Relaxed structures from a DFT study of these cases:
- a Ga vacancy near the interface of amorphous SiO2 on amorphous InGaZnO4
- a Ga vacancy with added H near the interface of amorphous SiO2 on amorphous InGaZnO4

They can include metastable forms and reference structures, such as a clean host or a free molecule. Learned potentials proposed many of the starting structures, and made any amorphous part.

A periodic cell (Ga19HIn20O150Si35Zn20), relaxed in r2SCAN:
245
Lattice="11 0 0 0 11 0 0 0 26.3236" pbc="T T T"
O 6.893 4.627 0.022
Si 9.346 10.058 0.079
O 9.911 0.52 0.244
O 7.684 10.042 0.254
O 6.87 2.003 0.533
Zn 9.025 2.121 0.529
O 4.694 3.783 0.649
Zn 0.485 5.904 0.565
O 1.523 7.634 0.567
Ga 6.357 0.259 0.712
O 2.08 2.617 0.749
In 5.425 5.894 0.959
O 9.597 6.057 1.057
O 6.785 7.46 1.077
O 3.049 10.633 1.084
O 9.967 9.035 1.192
Zn 3.004 4.018 1.94
O 9.242 3.192 2.119
In 8.664 7.553 2.075
Ga 0.668 8.756 2.074
In 1.999 1.105 2.215
O 1.102 4.927 2.247
O 5.879 10.965 2.443
Zn 4.165 9.659 2.546
O 4.267 5.536 2.693
O 0.69 10.573 2.825
Ga 10.775 3.765 2.895
O 2.293 8.538 3.038
O 6.079 3.019 3.241
O 3.243 2.621 3.304
Zn 7.901 2.59 3.289
O 10.632 7.606 3.273
O 0.64 2.272 3.55
O 3.346 0.009 3.714
Zn 3.53 7.147 3.689
O 8.051 8.723 3.703
Ga 5.537 4.667 3.816
O 7.015 5.8 3.765
Zn 7.284 10.449 3.792
In 4.983 1.365 3.924
O 4.966 8.453 3.918
Zn 0.691 6.135 3.954
O 8.541 0.965 4.189
Ga 1.874 9.956 4.337
O 10.239 4.73 4.483
In 10.622 0.773 4.649
Zn 6.604 7.577 4.599
Ga 2.437 2.337 4.995
O 2.318 6.346 4.984
In 9.703 8.466 5.114
O 6.18 0.146 5.288
O 0.168 9.847 5.286
In 8.315 5.161 5.357
O 4.825 4.887 5.502
O 1.651 0.793 5.583
O 4.196 2.134 5.748
Zn 4.834 9.523 5.711
O 7.276 3.435 5.751
O 2.739 9.126 5.8
O 1.761 3.785 5.913
O 8.314 7.12 5.93
Zn 10.872 3.775 6.164
Ga 3.093 5.025 6.236
In 7.82 1.366 6.284
O 10.004 2.056 6.272
O 0.074 7.162 6.305
Ga 1.871 7.647 6.502
O 5.929 8.05 6.515
O 8.642 9.751 6.648
Ga 5.686 3.812 6.873
Ga 4.535 1.246 7.336
O 9.527 4.951 7.327
In 2.066 10.587 7.337
O 3.044 6.482 7.429
Ga 7.529 8.438 7.403
O 4.344 10.423 7.439
O 6.138 2.098 7.657
O 3.865 3.998 7.737
Zn 5.02 6.815 7.717
O 6.329 5.315 7.849
Ga 10.197 6.707 7.842
Zn 10.602 1.796 8.158
O 1.591 8.593 8.216
Zn 9.567 10.283 8.241
O 8.613 1.113 8.309
O 2.915 1.381 8.266
O 0.357 0.043 8.421
O 8.73 7.482 8.587
Ga 2.568 3.123 8.667
O 0.72 3.332 8.7
O 9.099 4.455 8.663
O 6.935 9.353 9.009
O 0.36 6.137 9.127
O 4.487 7.858 9.313
Ga 7.301 5.023 9.364
Ga 7.249 1.448 9.471
In 2.344 6.979 9.474
In 4.881 9.899 9.454
O 5.578 0.815 9.931
Ga 10.872 4.49 9.91
Zn 0.939 9.496 9.887
O 6.892 3.322 10.063
O 9.899 9.757 10.189
O 2.888 10.203 10.309
O 3.174 2.909 10.477
O 3.687 5.694 10.46
In 8.177 8.429 10.462
Zn 5.074 2.63 10.6
O 6.793 6.387 10.617
Ga 4.998 6.894 10.85
In 2.404 1.006 11.034
O 8.301 1.091 11.12
O 0.418 1.443 11.101
Ga 10.024 0.321 11.248
O 9.554 4.12 11.175
O 1.514 8.019 11.178
H 9.243 5.952 11.311
O 1.011 4.912 11.39
O 9.261 6.887 11.643
Zn 2.919 4.448 11.699
In 7.945 3.047 12.03
O 4.571 8.18 12.121
O 7.314 9.088 12.235
O 5.801 2.353 12.373
In 0.308 6.761 12.439
Zn 0.018 3.841 12.72
Zn 7.612 6.527 12.79
O 3.442 1.201 12.89
O 9.781 10.549 12.935
Zn 7.777 10.992 12.9
In 2.608 8.591 13.023
O 7.297 4.689 13.057
O 4.25 4.931 13.213
Ga 5.751 8.95 13.349
Si 5.015 1.323 13.394
O 5.824 10.892 13.362
O 2.202 6.533 13.522
O 0.461 8.504 13.618
O 10.297 5.446 13.717
O 1.328 10.828 13.742
O 2.014 3.881 13.77
O 8.217 1.854 13.854
O 10.794 2.366 13.91
Si 10.943 9.998 13.959
Si 2.917 5.212 14.125
O 6.63 7.482 14.244
In 1.86 1.798 14.332
In 5.803 3.957 14.296
O 4.041 9.117 14.522
O 4.98 2.129 14.783
Si 9.437 2.354 14.818
Si 9.751 5.313 15.229
O 9.096 3.837 15.379
O 10.264 9.989 15.439
O 8.634 6.447 15.547
Si 7.007 6.637 15.631
O 3.34 5.452 15.653
O 6.249 5.252 15.757
O 9.736 1.446 16.114
Si 4.066 9.649 16.081
O 0.036 5.45 16.202
O 5.411 10.525 16.212
O 2 2.029 16.311
O 2.772 10.535 16.456
O 7.909 10.672 16.51
Si 9.503 10.905 16.532
O 6.591 7.499 16.938
O 4.162 8.444 17.14
Si 6.525 0.119 17.211
O 4.421 3.633 17.193
Si 3.588 5.005 17.183
Si 2.507 0.908 17.324
O 6.342 1.727 17.396
Si 0.567 5.365 17.712
O 2.1 4.837 17.819
Si 5.252 7.482 17.858
O 4.474 6.076 18.015
O 10.065 10.626 18.014
O 3.875 1.274 18.122
Si 5.017 2.415 18.051
O 0.525 6.877 18.314
O 1.422 0.655 18.489
O 10.571 4.418 18.562
O 6.428 10.491 18.696
Si 10.931 0.514 19.058
O 10.148 1.915 19.255
O 5.758 8.031 19.308
O 5.4 2.964 19.533
O 2.569 8.064 19.569
Si 1.171 7.257 19.735
Si 10.345 3.413 19.801
Si 5.865 9.564 19.876
O 4.336 9.916 20.296
O 1.476 5.891 20.524
O 0.036 10.804 20.497
O 3.107 3.745 20.567
O 0.181 8.192 20.606
O 9.065 3.891 20.692
O 0.629 3.427 20.775
Si 4.701 3.722 20.768
Si 3.31 8.793 20.82
O 5.147 5.277 20.877
Si 1.792 4.455 21.158
O 6.745 9.789 21.202
Si 0.573 9.573 21.374
O 4.024 7.633 21.714
O 2.168 9.571 21.656
Si 4.988 6.38 22.049
O 5.02 2.958 22.151
Si 8.819 3.894 22.29
O 6.479 6.901 22.305
O 7.593 2.923 22.663
O 1.935 4.75 22.747
Si 6.825 10.309 22.748
O 8.894 7.979 22.774
O 10.897 9.656 22.822
O 8.511 5.371 22.911
O 6.108 0.746 22.975
O 10.194 3.466 23.015
O 8.414 10.564 23.034
Si 6.153 2.348 23.116
Si 7.831 6.832 23.144
O 4.384 5.614 23.372
Si 9.44 9.376 23.406
O 6.254 9.193 23.737
Si 2.921 5.174 23.95
O 5.808 2.809 24.638
Si 10.611 3.545 24.574
O 0.779 2.454 24.801
O 2.407 6.5 24.763
O 7.57 6.869 24.756
O 2.984 3.844 24.894
O 9.592 9.268 25.006
O 3.02 1.049 25.157
O 10.941 5.042 25.157
O 2.858 9.256 25.182
O 9.19 3.271 25.348
Si 2.26 2.484 25.461
In 6.323 8.506 25.632
In 8.724 5.351 25.693
Si 2.758 7.726 25.792
Si 3.473 10.629 25.848
O 5.114 10.473 25.912
Si 6.013 3.258 26.181
O 4.301 7.434 26.318

A periodic cell (Ga19HIn20O150Si35Zn20), relaxed in r2SCAN:
245
Lattice="11 0 0 0 11 0 0 0 26.3236" pbc="T T T"
O 6.901 4.626 0.012
O 4.317 7.428 -0.002
Si 9.36 10.057 0.076
O 9.927 0.518 0.239
O 7.698 10.042 0.256
O 6.885 2.003 0.537
Zn 9.044 2.118 0.527
Zn 0.494 5.906 0.582
O 1.541 7.628 0.575
Ga 6.371 0.257 0.722
O 4.709 3.777 0.655
O 2.095 2.618 0.76
In 5.441 5.889 0.972
O 9.604 6.061 1.062
O 6.794 7.46 1.084
O 3.066 10.636 1.095
O 9.984 9.034 1.186
Zn 3.011 4.021 1.954
O 9.259 3.194 2.114
In 8.674 7.56 2.078
Ga 0.68 8.762 2.084
In 2.012 1.107 2.229
O 1.106 4.926 2.261
O 5.888 10.971 2.452
Zn 4.176 9.662 2.562
O 4.271 5.535 2.7
O 0.699 10.578 2.831
Ga 10.783 3.762 2.913
O 2.303 8.546 3.05
O 3.249 2.626 3.319
Zn 7.904 2.582 3.257
O 6.087 3.021 3.258
O 10.637 7.61 3.274
O 0.651 2.272 3.567
O 3.356 0.012 3.726
Zn 3.535 7.151 3.699
O 8.055 8.732 3.7
Ga 5.541 4.67 3.832
O 7.018 5.797 3.762
Zn 7.292 10.457 3.805
In 4.986 1.371 3.942
O 4.975 8.453 3.935
Zn 0.685 6.138 3.965
O 8.547 0.979 4.19
Ga 1.879 9.966 4.354
O 10.24 4.728 4.497
Zn 6.614 7.578 4.613
In 10.626 0.781 4.673
Ga 2.432 2.343 5.008
O 2.316 6.351 4.987
In 9.7 8.466 5.118
O 6.189 0.159 5.298
O 0.165 9.847 5.287
In 8.315 5.158 5.361
O 4.832 4.905 5.516
O 1.66 0.79 5.595
Zn 4.834 9.527 5.725
O 4.193 2.145 5.763
O 7.258 3.451 5.786
O 2.739 9.127 5.815
O 1.763 3.792 5.934
O 8.299 7.119 5.913
Zn 10.874 3.802 6.2
Ga 3.095 5.043 6.24
In 7.815 1.39 6.281
O 9.998 2.082 6.271
O 0.056 7.146 6.3
Ga 1.852 7.65 6.504
O 5.925 8.062 6.541
O 8.643 9.751 6.643
Ga 5.683 3.831 6.904
Ga 4.519 1.267 7.356
O 9.496 4.957 7.369
O 3.034 6.498 7.436
Ga 7.522 8.46 7.422
O 4.35 10.443 7.448
In 2.083 10.585 7.368
O 6.126 2.104 7.691
O 3.864 4.02 7.742
Zn 5.013 6.817 7.737
O 6.319 5.322 7.897
Ga 10.174 6.723 7.852
Zn 10.592 1.832 8.163
O 1.544 8.59 8.204
Zn 9.585 10.315 8.211
O 8.6 1.129 8.3
O 2.901 1.417 8.288
O 0.362 0.088 8.396
O 8.69 7.48 8.579
Ga 2.541 3.172 8.656
O 0.696 3.368 8.713
O 9.073 4.461 8.708
O 6.965 9.392 9.03
O 0.335 6.146 9.125
O 4.508 7.837 9.342
Ga 7.214 1.413 9.448
Ga 7.282 5.037 9.417
In 2.306 6.998 9.482
In 4.912 9.879 9.459
Ga 10.787 4.514 9.935
Zn 0.925 9.504 9.886
O 5.545 0.824 9.978
O 6.885 3.309 10.096
O 9.931 9.808 10.152
O 2.887 10.192 10.164
O 3.171 2.94 10.463
O 3.608 5.695 10.472
In 8.254 8.478 10.482
Zn 5.063 2.66 10.618
O 6.704 6.259 10.751
In 2.446 0.997 10.89
Ga 4.938 6.863 10.899
O 8.268 0.996 11.102
Ga 10.042 0.336 11.248
O 0.478 1.4 11.157
O 9.624 3.785 11.203
O 1.495 8.063 11.186
O 0.925 4.967 11.384
O 9.231 7.041 11.608
Zn 2.802 4.447 11.676
In 7.935 2.922 11.993
O 4.496 8.169 12.14
O 7.213 9.139 12.183
In 0.15 6.818 12.336
O 5.783 2.41 12.435
Zn 7.721 6.552 12.64
Zn 10.996 3.824 12.705
O 3.439 1.155 12.787
O 9.783 10.547 12.932
Zn 7.764 10.931 12.885
In 2.542 8.566 13.069
O 7.402 4.616 13.21
O 4.276 5.022 13.192
Ga 5.717 8.922 13.327
Si 4.976 1.293 13.37
O 5.808 10.896 13.389
O 2.129 6.52 13.507
O 2.08 3.857 13.666
O 10.288 5.453 13.708
O 0.408 8.47 13.662
O 1.348 10.768 13.749
O 8.24 1.842 13.854
O 10.832 2.371 13.96
H 8.015 4.457 13.959
Si 10.934 9.983 13.962
Si 2.9 5.236 14.075
O 6.656 7.409 14.154
In 1.894 1.758 14.258
In 5.609 3.921 14.356
O 4.037 9.091 14.538
O 4.826 2.078 14.774
Si 9.456 2.349 14.82
Si 9.799 5.345 15.23
O 9.066 3.874 15.293
O 10.264 10.045 15.445
O 3.337 5.407 15.617
O 8.661 6.453 15.565
Si 7.024 6.622 15.567
O 6.332 5.195 15.707
Si 4.055 9.645 16.085
O 9.694 1.494 16.162
O 2.007 2.032 16.242
O 0.07 5.402 16.21
O 5.402 10.515 16.225
O 2.761 10.534 16.453
O 7.902 10.673 16.505
Si 9.491 10.934 16.544
O 6.555 7.492 16.849
O 4.451 3.634 17.143
Si 6.52 0.115 17.209
Si 3.593 4.993 17.157
O 4.141 8.448 17.157
Si 2.492 0.928 17.283
O 6.334 1.725 17.375
Si 0.587 5.336 17.728
O 2.123 4.815 17.822
Si 5.254 7.48 17.822
Si 5.013 2.414 18.032
O 4.489 6.066 17.972
O 10.045 10.636 18.025
O 3.853 1.296 18.098
O 0.533 6.851 18.314
O 1.393 0.711 18.442
O 10.589 4.389 18.57
O 6.435 10.504 18.701
Si 10.926 0.523 19.056
O 10.122 1.906 19.293
O 5.796 8.021 19.263
O 5.389 2.97 19.509
O 2.576 8.027 19.571
Si 1.17 7.237 19.738
Si 10.349 3.403 19.825
Si 5.877 9.547 19.86
O 4.342 9.884 20.268
O 1.457 5.87 20.53
O 0.083 10.799 20.481
O 3.116 3.745 20.581
O 0.184 8.186 20.597
O 9.079 3.911 20.711
O 0.642 3.402 20.787
Si 4.711 3.717 20.764
Si 3.322 8.767 20.813
O 5.166 5.269 20.869
Si 1.795 4.441 21.174
O 6.742 9.765 21.197
Si 0.59 9.563 21.367
O 4.048 7.618 21.707
O 2.184 9.544 21.654
Si 5.007 6.364 22.049
O 5.047 2.946 22.137
Si 8.834 3.893 22.31
O 6.497 6.885 22.309
O 7.614 2.912 22.672
Si 6.833 10.295 22.74
O 1.94 4.746 22.758
O 8.91 7.969 22.774
O 10.907 9.654 22.81
O 8.521 5.362 22.945
O 6.12 0.736 22.965
O 10.215 3.466 23.024
O 8.424 10.554 23.013
Si 6.17 2.336 23.116
Si 7.844 6.83 23.159
O 4.396 5.598 23.367
Si 9.451 9.372 23.399
O 6.268 9.184 23.738
Si 2.933 5.171 23.957
O 5.819 2.797 24.637
Si 10.629 3.547 24.585
O 0.795 2.453 24.812
O 2.426 6.503 24.761
O 7.583 6.878 24.768
O 2.998 3.843 24.902
O 9.602 9.274 24.999
O 3.034 1.048 25.167
O 10.959 5.042 25.169
O 2.872 9.255 25.193
O 9.204 3.272 25.351
Si 2.275 2.483 25.473
In 6.329 8.506 25.64
In 8.736 5.351 25.699
Si 2.773 7.723 25.8
O 5.128 10.473 25.917
Si 3.487 10.628 25.859
Si 6.024 3.255 26.18

A periodic cell (Ga19HIn20O150Si35Zn20), relaxed in r2SCAN:
245
Lattice="11 0 0 0 11 0 0 0 26.3236" pbc="T T T"
Si 9.334 10.095 0.1
O 9.865 0.562 0.313
O 7.672 10.046 0.268
O 6.845 2.013 0.508
Zn 8.973 2.164 0.637
O 4.677 3.796 0.637
Zn 0.477 5.903 0.579
O 1.518 7.634 0.567
Ga 6.347 0.274 0.704
O 2.083 2.631 0.761
In 5.408 5.898 0.921
O 9.587 6.059 1.061
O 6.773 7.46 1.079
O 3.036 10.646 1.087
O 9.967 9.049 1.189
Zn 2.992 4.033 1.953
In 8.658 7.562 2.066
Ga 0.668 8.768 2.071
In 1.996 1.125 2.23
O 9.187 3.218 2.234
O 1.083 4.936 2.27
O 5.872 10.974 2.433
Zn 4.169 9.676 2.54
O 4.266 5.554 2.671
O 0.69 10.586 2.838
Ga 10.755 3.784 2.936
O 2.292 8.551 3.035
O 6.069 3.035 3.211
O 3.241 2.643 3.326
O 10.635 7.618 3.268
Zn 7.903 2.672 3.527
O 0.642 2.293 3.57
O 3.352 0.029 3.708
Zn 3.533 7.158 3.668
O 8.055 8.736 3.692
Ga 5.544 4.686 3.779
O 7.028 5.811 3.797
Zn 7.288 10.466 3.762
In 4.992 1.383 3.914
O 4.969 8.459 3.904
Zn 0.684 6.153 3.982
O 8.56 0.941 4.226
Ga 1.887 9.969 4.336
O 10.243 4.752 4.542
Zn 6.608 7.596 4.586
In 10.641 0.785 4.664
Ga 2.463 2.352 5.022
O 2.341 6.341 4.973
In 9.716 8.494 5.091
O 6.168 0.133 5.267
O 0.186 9.857 5.305
In 8.307 5.194 5.422
O 4.842 4.877 5.475
O 1.68 0.802 5.59
O 7.348 3.382 5.657
Zn 4.846 9.533 5.696
O 4.241 2.157 5.766
O 2.764 9.137 5.789
O 8.343 7.164 5.934
O 1.786 3.784 5.972
Zn 10.883 3.775 6.183
Ga 3.124 5.038 6.235
In 7.861 1.246 6.315
O 10.032 2.054 6.301
O 0.105 7.164 6.269
Ga 1.902 7.651 6.48
O 5.951 8.065 6.51
O 8.616 9.861 6.617
Ga 5.703 3.76 6.793
In 2.099 10.592 7.342
Ga 4.572 1.244 7.357
O 9.538 4.981 7.422
O 3.089 6.502 7.411
Ga 7.543 8.503 7.389
O 4.365 10.425 7.442
O 6.197 2.089 7.623
O 3.917 4.019 7.745
Zn 5.07 6.799 7.702
O 6.399 5.273 7.757
Ga 10.244 6.762 7.831
Zn 10.635 1.788 8.175
O 1.599 8.596 8.191
O 2.936 1.408 8.253
Zn 9.587 10.261 8.254
O 0.382 0.032 8.414
O 8.653 1.11 8.355
O 8.823 7.632 8.525
Ga 2.592 3.152 8.642
O 0.741 3.335 8.741
O 9.129 4.524 8.778
O 6.96 9.373 9.015
O 0.423 6.162 9.093
Ga 7.257 5 9.343
O 4.516 7.853 9.303
Ga 7.265 1.418 9.485
In 2.383 7.033 9.459
In 4.913 9.894 9.456
O 5.559 0.846 9.881
Ga 10.902 4.559 9.897
Zn 0.954 9.508 9.872
O 6.928 3.304 10.087
O 9.925 9.721 10.18
O 2.897 10.236 10.235
O 3.676 5.693 10.426
O 3.153 2.926 10.481
O 6.766 6.356 10.54
In 8.195 8.379 10.48
Zn 5.063 2.633 10.6
Ga 5.005 6.873 10.845
In 2.388 1.013 11.002
O 8.264 1.01 11.149
O 0.358 1.344 11.094
H 10.412 2.608 11.091
O 9.85 3.451 11.146
O 1.529 8.052 11.178
Ga 9.97 0.195 11.293
O 0.931 4.97 11.422
O 9.25 6.96 11.579
Zn 2.867 4.498 11.665
In 7.925 2.935 12.07
O 4.536 8.117 12.134
O 7.203 9.197 12.136
In 0.158 6.854 12.348
O 5.773 2.313 12.374
Zn 7.873 6.397 12.757
O 3.392 1.192 12.874
Zn 0.142 3.96 12.938
Zn 7.716 10.954 12.943
O 7.316 4.615 13.011
O 9.741 10.479 12.988
In 2.593 8.501 13.062
O 4.207 4.919 13.187
Ga 5.753 8.899 13.313
Si 4.961 1.299 13.401
O 5.752 10.871 13.416
O 2.119 6.473 13.494
O 10.192 5.49 13.72
O 0.468 8.479 13.666
O 1.997 3.851 13.805
O 1.286 10.822 13.771
O 8.204 1.796 13.899
O 10.78 2.356 13.93
Si 10.928 9.966 14.006
Si 2.889 5.203 14.12
O 6.712 7.438 14.145
In 5.771 3.949 14.252
In 1.848 1.751 14.364
O 4.031 9.054 14.542
O 4.908 2.143 14.768
Si 9.429 2.327 14.844
Si 9.713 5.305 15.259
O 9.077 3.817 15.386
O 10.259 9.959 15.49
O 3.328 5.458 15.639
O 8.61 6.428 15.62
Si 6.983 6.637 15.576
O 6.221 5.252 15.697
O 9.739 1.427 16.143
Si 4.046 9.64 16.08
O 0.027 5.418 16.194
O 5.394 10.51 16.218
O 1.973 2.044 16.334
O 2.761 10.558 16.422
O 7.894 10.667 16.515
Si 9.489 10.888 16.564
O 6.517 7.528 16.846
Si 6.507 0.116 17.209
O 4.405 3.633 17.179
Si 3.579 5.007 17.171
O 4.108 8.465 17.178
Si 2.49 0.908 17.327
O 6.32 1.725 17.377
Si 0.557 5.36 17.71
O 2.094 4.846 17.812
Si 5.227 7.492 17.833
Si 5.001 2.416 18.04
O 4.473 6.076 17.995
O 3.857 1.276 18.125
O 10.03 10.616 18.055
O 0.503 6.876 18.3
O 1.405 0.625 18.484
O 10.57 4.414 18.574
O 6.417 10.505 18.701
Si 10.919 0.511 19.075
O 10.145 1.918 19.262
O 5.78 8.026 19.273
O 5.388 2.97 19.517
O 2.555 8.032 19.572
Si 1.139 7.257 19.727
Si 10.345 3.412 19.818
Si 5.862 9.553 19.864
O 4.328 9.886 20.276
O 3.103 3.795 20.539
O 1.406 5.89 20.528
O 0.043 10.826 20.523
O 0.16 8.215 20.585
O 9.07 3.896 20.713
O 0.631 3.413 20.791
Si 4.694 3.728 20.755
Si 3.305 8.768 20.813
O 5.179 5.27 20.887
Si 1.779 4.465 21.156
O 6.734 9.774 21.195
Si 0.573 9.576 21.378
O 4.029 7.615 21.706
O 2.17 9.55 21.653
O 4.986 2.94 22.131
Si 5 6.371 22.057
Si 8.809 3.902 22.309
O 6.485 6.906 22.322
O 7.557 2.959 22.666
O 1.938 4.76 22.74
Si 6.83 10.314 22.734
O 8.902 7.994 22.794
O 10.909 9.654 22.83
O 8.524 5.385 22.93
O 6.108 0.75 22.953
O 8.421 10.579 22.999
Si 6.125 2.351 23.104
O 10.165 3.444 23.053
Si 7.839 6.847 23.16
O 4.386 5.609 23.378
Si 9.444 9.402 23.41
O 6.273 9.207 23.741
Si 2.916 5.182 23.949
O 5.763 2.805 24.622
Si 10.595 3.53 24.61
O 2.4 6.514 24.75
O 0.772 2.445 24.821
O 7.579 6.889 24.771
O 2.966 3.856 24.898
O 9.592 9.339 25.011
O 3.018 1.061 25.163
O 10.938 5.035 25.169
O 2.839 9.269 25.183
O 9.19 3.265 25.411
Si 2.255 2.493 25.472
In 6.321 8.52 25.637
In 8.719 5.352 25.695
Si 2.746 7.736 25.785
O 5.101 10.475 25.912
Si 3.461 10.638 25.852
Si 5.988 3.263 26.16
O 6.869 4.634 26.299
O 4.293 7.449 26.303

A periodic cell (Ga19HIn20O150Si35Zn20, charge -2), relaxed in r2SCAN:
245
Lattice="11 0 0 0 11 0 0 0 26.3236" pbc="T T T"
Si 9.347 10.049 0.076
O 9.875 0.523 0.247
O 7.679 10.026 0.215
O 6.827 1.986 0.465
Zn 0.515 5.878 0.534
O 1.536 7.626 0.55
Zn 8.982 2.114 0.612
O 4.662 3.802 0.598
Ga 6.346 0.245 0.689
O 2.115 2.512 0.693
In 5.44 5.88 0.983
O 9.625 6.057 1.042
O 3.035 10.59 1.043
O 6.815 7.429 1.079
O 9.97 9.013 1.169
Zn 3.001 3.999 1.905
O 1.172 4.83 2.052
In 8.69 7.518 2.117
Ga 0.673 8.736 2.096
In 2.017 1.079 2.212
O 9.215 3.19 2.159
O 5.866 10.937 2.405
Zn 4.172 9.632 2.557
O 4.308 5.53 2.702
Ga 10.822 3.79 2.802
O 0.692 10.557 2.815
O 2.308 8.54 3.039
O 6.08 3.037 3.152
O 3.257 2.618 3.28
O 10.628 7.618 3.285
O 0.66 2.273 3.501
Zn 7.931 2.698 3.497
O 3.359 0.011 3.677
Zn 3.517 7.123 3.692
O 8.056 8.724 3.696
Ga 5.594 4.669 3.822
O 7.073 5.816 3.803
Zn 7.292 10.454 3.757
In 5.003 1.386 3.898
O 4.973 8.418 3.926
O 8.545 0.945 4.15
O 10.265 4.737 4.321
Zn 0.544 6.222 4.301
Ga 1.886 9.973 4.351
In 10.626 0.789 4.608
Zn 6.615 7.59 4.652
Ga 2.452 2.35 4.979
O 2.34 6.318 4.985
O 6.149 0.127 5.229
In 9.691 8.52 5.157
O 0.171 9.877 5.288
In 8.389 5.188 5.408
O 4.862 4.887 5.5
O 1.69 0.788 5.555
O 7.311 3.381 5.59
O 4.206 2.139 5.733
Zn 4.838 9.534 5.706
O 2.753 9.136 5.8
O 1.789 3.766 5.952
O 8.263 7.218 5.976
Zn 10.882 3.795 6.105
O 10.016 2.023 6.226
O 0.084 7.173 6.244
In 7.863 1.236 6.298
Ga 3.121 5.048 6.252
Ga 1.858 7.668 6.535
O 8.563 9.982 6.54
O 5.935 8.117 6.586
Ga 5.753 3.795 6.811
O 9.641 4.901 7.004
Ga 4.557 1.29 7.346
In 2.12 10.612 7.348
O 3.117 6.544 7.406
Ga 7.598 8.561 7.373
O 4.38 10.462 7.442
O 6.181 2.11 7.596
O 3.876 4.023 7.738
O 6.394 5.27 7.844
Zn 5.084 6.8 7.754
Ga 10.088 6.485 7.879
Zn 10.582 1.823 8.11
O 1.616 8.645 8.214
Zn 9.718 10.171 8.194
O 8.67 1.08 8.349
O 2.939 1.436 8.3
O 0.415 0.098 8.411
O 9.189 8.063 8.42
Ga 2.511 3.202 8.626
O 0.673 3.262 8.857
O 0.539 6.014 8.925
O 7.016 9.314 9.048
Ga 7.358 4.953 9.372
O 9.075 5.438 9.44
In 2.29 7.02 9.444
O 4.574 7.793 9.387
In 4.975 9.841 9.425
Ga 7.359 1.341 9.564
O 5.626 0.8 9.909
Ga 10.684 4.552 9.931
Zn 0.986 9.548 9.923
O 6.994 3.233 10.045
O 2.977 10.178 10.159
O 10.074 9.97 10.332
O 3.249 2.973 10.43
Zn 5.148 2.666 10.536
O 3.481 5.721 10.513
In 8.409 8.607 10.504
In 2.619 1.014 10.817
O 6.46 5.989 10.785
Ga 4.806 6.852 10.993
O 8.341 0.996 11.215
O 9.833 3.351 11.186
O 1.516 8.107 11.229
Ga 10.171 0.474 11.439
O 0.803 5.037 11.392
Zn 2.681 4.415 11.632
H 6.689 5.45 11.645
O 0.785 1.292 11.667
O 9.248 7.213 11.728
In 8.003 3.01 12.043
O 7.192 9.226 12.118
O 4.475 8.176 12.218
O 5.832 2.361 12.347
In 0.181 6.826 12.348
Zn 10.982 3.815 12.728
O 3.508 1.125 12.808
O 7.259 4.802 12.851
Zn 7.771 10.969 12.908
Zn 8.111 6.564 13.052
In 2.502 8.605 13.143
O 9.798 10.621 13.101
O 4.27 5.06 13.162
Ga 5.754 8.958 13.314
Si 5.042 1.335 13.39
O 2.104 6.526 13.527
O 5.837 10.908 13.481
O 2.058 3.863 13.562
O 10.091 5.447 13.694
O 0.277 8.365 13.762
O 8.184 1.91 13.912
O 1.375 10.564 13.888
In 1.774 1.662 14.011
Si 2.9 5.222 14.034
O 10.773 2.427 14.068
Si 10.894 9.887 14.078
In 5.786 4.018 14.169
O 6.751 7.561 14.246
O 4.016 9.069 14.59
O 5.003 2.205 14.739
Si 9.387 2.365 14.906
Si 9.708 5.297 15.257
O 9.025 3.846 15.483
O 3.272 5.38 15.598
O 8.625 6.456 15.621
Si 6.99 6.677 15.622
O 10.246 9.954 15.576
O 6.232 5.288 15.66
O 2.123 1.973 15.988
Si 4.007 9.622 16.12
O 9.63 1.43 16.2
O 0.043 5.413 16.163
O 5.327 10.534 16.263
O 2.691 10.456 16.53
O 7.848 10.608 16.562
Si 9.436 10.882 16.606
O 6.553 7.489 16.953
Si 3.563 4.976 17.124
Si 6.466 0.088 17.239
Si 2.452 0.951 17.152
O 4.431 3.634 17.157
O 4.127 8.437 17.206
O 6.303 1.695 17.423
Si 0.56 5.335 17.678
O 2.087 4.804 17.802
Si 5.217 7.455 17.87
Si 4.959 2.394 18.016
O 4.44 6.046 17.976
O 3.773 1.304 18.052
O 9.971 10.632 18.112
O 1.258 0.911 18.244
O 0.505 6.854 18.268
O 10.561 4.395 18.541
O 6.362 10.463 18.728
Si 10.906 0.589 19.023
O 10.047 1.925 19.338
O 5.734 7.979 19.331
O 5.319 2.92 19.514
O 2.543 7.998 19.576
Si 1.103 7.263 19.7
Si 10.311 3.435 19.814
Si 5.827 9.515 19.898
O 4.298 9.845 20.333
O 0.265 10.887 20.427
O 3.078 3.865 20.532
O 0.119 8.27 20.497
O 1.312 5.915 20.551
Si 4.662 3.704 20.749
O 9.047 3.964 20.694
O 0.61 3.425 20.773
Si 3.29 8.699 20.839
O 5.23 5.216 20.892
Si 1.739 4.493 21.157
O 6.716 9.753 21.214
Si 0.583 9.597 21.322
O 4.013 7.531 21.704
O 2.15 9.444 21.703
O 4.919 2.889 22.117
Si 5.012 6.312 22.062
Si 8.773 3.899 22.289
O 6.479 6.884 22.336
O 7.501 2.959 22.591
O 1.91 4.772 22.738
O 10.841 9.721 22.728
O 8.891 7.986 22.768
Si 6.792 10.291 22.756
O 8.514 5.372 22.932
O 6.076 0.734 22.956
O 10.12 3.392 23.013
O 8.377 10.569 23.029
Si 6.088 2.339 23.085
Si 7.84 6.835 23.17
O 4.389 5.537 23.365
Si 9.425 9.398 23.388
O 6.241 9.17 23.744
Si 2.918 5.123 23.95
O 5.761 2.821 24.594
Si 10.571 3.495 24.571
O 0.752 2.408 24.764
O 2.965 3.761 24.833
O 2.433 6.443 24.782
O 7.598 6.879 24.775
O 9.631 9.303 24.977
O 2.996 0.975 25.071
O 10.912 5.005 25.106
O 2.875 9.204 25.137
Si 2.24 2.405 25.415
O 9.171 3.228 25.376
In 8.728 5.322 25.719
In 6.319 8.487 25.655
Si 2.774 7.695 25.794
Si 3.465 10.585 25.816
O 5.109 10.453 25.878
Si 5.98 3.254 26.147
O 6.871 4.617 26.298
O 4.323 7.417 26.309
